Relaxed structures: C2/m TaAs2(100) on R-3m B6As(10-11)

3 cells of TaAs2(100) on 3 of B6As(10-11), with [011] along [10-1-2]; the film is strained by +2.3% and −1.9% in the plane and +0.1% along its normal. The learned potential PET-MAD placed the film on the substrate, for up to three pairs of terminations. DFT then relaxed up to 6 Å on each side of the interface, with the rest of the substrate held and the rest of the film rigid, and the same atoms of each slab alone.

The interface (60 As, 144 B and 18 Ta atoms), relaxed in r2SCAN+rVV10:
222
Lattice="7.0838 5.0061 0 -8.8486 5.0061 0 0 0 44.8" pbc="T T F"
As -4.587 4.26 7.092
As 0.724 4.26 7.092
As -2.814 9.266 7.092
B -1.94 2.381 7.955
B 3.371 2.381 7.955
B -6.838 6.424 8.039
B -1.527 6.423 8.039
B 3.784 6.423 8.039
B -0.167 7.388 7.955
B -3.493 3.082 8.37
B 1.818 3.082 8.37
B -5.332 5.69 8.37
B -0.021 5.69 8.37
B 5.289 5.69 8.37
B -1.72 8.088 8.37
B -0.822 1.944 9.239
B -1.983 3.584 9.239
B 3.328 3.584 9.239
B -4.359 6.951 9.239
B 0.951 6.951 9.239
B -0.21 8.59 9.239
B 0.895 1.801 9.323
B -6.852 5.248 9.325
B -1.541 5.248 9.325
B 3.769 5.248 9.325
B -2.643 6.807 9.323
B 2.668 6.807 9.323
B -3.434 3.042 10.138
B 1.877 3.042 10.138
B -5.353 5.763 10.138
B -0.042 5.763 10.138
B 5.268 5.763 10.138
B -1.661 8.048 10.138
B -1.876 2.43 10.599
B 3.435 2.43 10.599
B -0.103 7.436 10.599
B 1.99 1.407 10.823
B -1.548 6.413 10.823
B 3.763 6.413 10.823
As -4.414 4.388 11.225
As 0.897 4.388 11.225
As 6.207 4.388 11.225
As -0.882 3.13 12.182
As 4.429 3.13 12.182
As 0.891 8.136 12.182
B 1.575 1.113 12.543
B -1.962 6.119 12.543
B 3.348 6.119 12.543
B 0.111 0.078 12.796
B -3.427 5.085 12.796
B 1.884 5.084 12.796
B 0.074 1.746 13.254
B -7.178 4.493 13.254
B -1.868 4.493 13.254
B 3.443 4.493 13.254
B -3.464 6.752 13.254
B 1.847 6.752 13.254
B -3.735 2.276 14.044
B 1.575 2.276 14.044
B -6.177 5.731 14.044
B -0.866 5.731 14.044
B 4.444 5.731 14.044
B -1.962 7.282 14.044
B -0.89 0.533 14.193
B -3.332 3.989 14.193
B 1.979 3.989 14.193
B -4.428 5.54 14.193
B 0.883 5.54 14.193
B -1.559 8.995 14.193
B 0.111 1.772 14.983
B -7.142 4.519 14.983
B -1.831 4.519 14.983
B 3.48 4.519 14.983
B -3.427 6.778 14.983
B 1.884 6.778 14.983
B 1.67 1.18 15.441
B -1.868 6.186 15.441
B 3.443 6.186 15.441
B 0.206 0.145 15.694
B -3.332 5.152 15.694
B 1.979 5.151 15.694
As -0.875 3.135 16.055
As 4.436 3.135 16.055
As 0.898 8.141 16.055
As -2.655 1.877 17.029
As 2.656 1.877 17.029
As -0.882 6.883 17.029
B -3.735 4.867 17.39
B 1.575 4.866 17.39
B 6.886 4.866 17.39
B -5.2 3.832 17.643
B 0.111 3.831 17.643
B 5.422 3.831 17.643
B -3.641 3.24 18.101
B 1.67 3.24 18.101
B -5.237 5.499 18.101
B 0.074 5.499 18.101
B 5.385 5.499 18.101
B -1.868 8.246 18.101
B -0.198 1.023 18.891
B -2.639 4.478 18.891
B 2.671 4.478 18.891
B -3.735 6.029 18.891
B 1.575 6.029 18.891
B -0.866 9.484 18.891
B 0.206 2.736 19.039
B -6.201 4.287 19.039
B -0.89 4.287 19.039
B 4.42 4.287 19.039
B -3.332 7.742 19.039
B 1.979 7.742 19.039
B -3.604 3.266 19.83
B 1.707 3.266 19.83
B -5.2 5.525 19.83
B 0.111 5.525 19.83
B 5.422 5.525 19.83
B -1.831 8.272 19.83
B -3.641 4.934 20.288
B 1.67 4.933 20.288
B 6.981 4.933 20.288
B -5.105 3.898 20.541
B 0.206 3.898 20.541
B 5.517 3.898 20.541
As -2.651 1.88 20.89
As 2.651 1.875 20.889
As -0.862 6.894 20.897
As -7.969 5.622 21.887
As -2.647 5.636 21.858
As 2.658 5.641 21.877
B -0.208 3.6 22.243
B 5.106 3.616 22.216
B -5.506 3.613 22.273
B -1.679 2.576 22.476
B 3.637 2.578 22.457
B 0.123 7.579 22.494
B -1.713 4.24 22.929
B 3.614 4.248 22.926
B -3.643 7.004 22.9
B -0.123 1.973 22.96
B -7.008 4.243 22.974
B 1.679 6.992 22.977
B -0.208 4.758 23.74
B 5.116 4.772 23.748
B -2.638 8.239 23.714
B -4.434 3.228 23.824
B 0.883 3.2 23.768
B -5.528 4.775 23.806
B -1.605 1.481 23.862
B -2.692 3.027 23.872
B 2.633 3.03 23.855
B -5.119 6.489 23.854
B 0.203 6.466 23.87
B -0.901 8.019 23.863
B -1.692 4.263 24.648
B 3.667 4.26 24.637
B -3.594 7.045 24.598
B -0.117 1.963 24.701
B -7.017 4.253 24.711
B 1.676 6.997 24.727
B -0.125 3.678 25.158
B -5.086 7.651 25.223
B -3.573 8.699 25.191
B -1.598 2.661 25.305
B -5.497 3.655 25.274
B 0.137 7.593 25.341
As -2.852 5.542 25.63
As -8.325 5.348 25.778
As 2.656 5.58 25.798
As 0.674 4.45 26.893
As -4.604 4.521 27.098
As 3.895 2.777 27.249
As 1.491 1.621 27.447
As -1.953 2.457 27.381
As -1.829 6.247 27.564
Ta 0.636 7 27.614
Ta -2.464 8.75 27.553
Ta 3.801 5.26 27.999
As -0.165 8.94 29.1
Ta 0.132 2.888 29.176
Ta -2.856 4.397 29.202
Ta -5.704 6.103 29.21
As 2.709 7.222 29.311
As 5.923 5.597 29.352
As -0.306 5.437 29.743
As -3.269 7.089 29.734
As 2.632 3.746 29.801
As 1.352 1.563 31.262
As -1.627 3.243 31.259
As -4.538 4.884 31.281
As 5.325 4.797 31.613
As 2.318 6.474 31.607
As -0.585 8.176 31.562
Ta -2.015 5.872 31.74
Ta 0.922 4.163 31.79
Ta -4.97 7.503 31.78
Ta -2.631 1.681 33.262
Ta -5.58 3.35 33.262
Ta -8.53 5.018 33.262
As 3.045 4.406 33.374
As 0.095 6.075 33.374
As -2.854 7.744 33.374
As -0.076 2.626 33.801
As -3.025 4.295 33.801
As -5.975 5.964 33.801
As 5.682 5.453 35.294
As 2.732 7.122 35.294
As -0.217 8.791 35.294
As 2.587 3.64 35.679
As -0.363 5.309 35.679
As -3.312 6.978 35.679
Ta 1.143 1.395 35.874
Ta -1.806 3.063 35.874
Ta -4.755 4.732 35.874
Ta 4.71 3.915 37.2
Ta 1.76 5.584 37.2
Ta -1.189 7.252 37.2
As 0.288 3.349 37.496
As -2.661 5.018 37.496
As -5.611 6.687 37.496
As 4.179 6.342 37.763
As 1.229 8.011 37.763
As -1.72 9.679 37.763

The strained slab of C2/m TaAs2(100) alone (36 As and 18 Ta atoms), relaxed in r2SCAN+rVV10:
54
Lattice="7.0838 5.0061 0 -8.8486 5.0061 0 0 0 24" pbc="T T F"
As 1.267 4.57 6.588
As -1.682 6.239 6.587
As -4.632 7.908 6.588
As 0.958 0.854 6.948
As -1.992 2.523 6.948
As -4.941 4.191 6.948
Ta 3.631 5.261 7.333
Ta 0.682 6.93 7.333
Ta -2.268 8.598 7.333
Ta 0.109 2.788 8.642
Ta -2.84 4.457 8.642
Ta -5.79 6.125 8.642
As 5.786 5.56 8.831
As 2.836 7.229 8.831
As -0.114 8.898 8.83
As 2.625 3.707 9.191
As -0.324 5.376 9.191
As -3.274 7.045 9.191
As 1.32 1.539 10.709
As -1.63 3.208 10.709
As -4.579 4.877 10.709
As 5.278 4.773 11.131
As 2.329 6.442 11.131
As -0.621 8.11 11.131
Ta 0.913 4.147 11.244
Ta -2.036 5.815 11.244
Ta -4.985 7.484 11.244
Ta -2.644 1.666 12.752
Ta -5.593 3.334 12.752
Ta -8.543 5.003 12.752
As 3.031 4.391 12.864
As 0.082 6.06 12.864
As -2.868 7.728 12.864
As -0.089 2.611 13.291
As -3.038 4.28 13.291
As -5.988 5.949 13.291
As 5.668 5.438 14.784
As 2.719 7.107 14.784
As -0.231 8.775 14.784
As 2.574 3.625 15.169
As -0.376 5.294 15.169
As -3.325 6.962 15.169
Ta 1.13 1.38 15.364
Ta -1.819 3.048 15.364
Ta -4.769 4.717 15.364
Ta 4.697 3.9 16.69
Ta 1.747 5.568 16.69
Ta -1.203 7.237 16.69
As 0.275 3.334 16.986
As -2.675 5.003 16.986
As -5.624 6.672 16.986
As 4.165 6.327 17.253
As 1.216 7.996 17.253
As -1.734 9.664 17.253
